Relaxed point defects in Te4O9 (R-3)

Each is one defect in a periodic cell, named by the atoms that it adds and removes. Nearby atoms may have rearranged, and its site needn't be the most stable one. Unless it was free, the lattice is the bulk crystal's, which may come from another functional.

One O vacancy (O71Te32), relaxed in r2SCAN+rVV10:
103
Lattice="0 10.7701 4.8215 9.3272 -16.1552 0 9.3272 16.1552 0" pbc="T T T"
O 7.801 10.87 1.044
O 9.964 -6.801 1.068
O 7.809 -5.238 1.068
O 10.245 -4.14 1.061
O 5.33 1.3 1.105
O 14.611 1.299 1.071
O 3.211 2.907 1.06
O 12.474 2.883 1.067
O 5.618 3.94 1.101
O 14.955 3.944 1.119
O 9.984 9.375 1.06
O 10.212 12.052 1.08
Te 10.771 -8.654 1.245
Te 15.415 -0.596 1.224
Te 1.23 3.055 1.195
Te 10.454 3.086 1.234
Te 16.12 5.58 1.194
Te 5.803 -4.99 1.259
Te 11.46 -2.525 1.263
Te 6.12 -0.563 1.283
O 1.133 1.186 1.334
Te 6.779 5.56 1.261
Te 10.769 7.521 1.255
Te 5.785 11.156 1.28
Te 11.413 13.701 1.301
O 7.772 16.356 1.339
O 7.85 0.258 1.44
O 12.498 8.324 1.422
O 5.641 9.242 1.438
O 9.883 -1.456 1.453
O 10.348 1.189 1.458
O 5.193 6.608 1.466
O 14.546 6.598 1.468
O 3.147 8.338 1.454
O 14.997 9.254 1.453
O 9.862 14.778 1.555
O 17.719 3.183 1.731
O 7.993 7.244 1.736
O 7.973 -8.962 1.774
O 13.055 -4.794 1.756
O 6.956 -2.464 1.756
O 3.386 -0.879 1.818
O 12.647 -0.848 1.764
O 8.416 3.281 1.759
O 2.294 5.64 1.76
O 11.612 5.642 1.753
O 13.083 11.375 1.758
O 6.908 13.679 1.768
Te 9.346 -5.384 2.184
Te 4.705 2.695 2.226
Te 13.989 2.684 2.186
Te 9.33 10.779 2.186
Te 9.354 -0.005 2.641
Te 4.667 8.072 2.646
Te 14.004 8.084 2.644
Te 9.32 16.269 2.708
O 11.722 -2.947 3.101
O 5.682 -0.569 3.12
O 10.691 3.545 3.074
O 16.468 5.119 3.104
O 7.098 5.153 3.09
O 0.918 7.473 3.079
O 10.272 7.49 3.084
O 6.007 11.552 3.102
O 15.365 11.599 3.094
O 11.705 13.2 3.117
O 5.601 15.585 3.086
O 10.684 19.672 3.058
O 8.337 -6.568 3.363
O 10.86 -5.673 3.369
O 8.825 -3.936 3.368
O 3.688 1.528 3.388
O 13.012 1.522 3.392
O 6.214 2.449 3.43
O 15.538 2.436 3.411
O 13.488 4.145 3.374
O 4.159 4.158 3.39
O 8.349 9.584 3.374
O 10.854 10.496 3.367
O 8.791 12.205 3.38
Te 7.862 19.519 3.511
Te 7.244 -2.878 3.592
Te 12.9 -0.387 3.59
Te 7.942 3.263 3.6
Te 2.566 5.206 3.591
Te 11.899 5.207 3.583
Te 8.21 7.692 3.581
Te 17.552 7.706 3.607
Te 3.243 11.321 3.597
Te 12.555 11.343 3.586
Te 7.239 13.314 3.617
O 13.111 6.821 3.749
Te 12.888 15.777 3.654
O 8.46 -1.258 3.766
O 10.883 -0.141 3.762
O 8.704 1.396 3.77
O 3.763 6.827 3.773
O 6.207 7.914 3.755
O 15.537 7.906 3.758
O 4.03 9.466 3.77
O 13.352 9.472 3.752
O 8.435 14.848 3.812
O 10.956 15.982 3.819
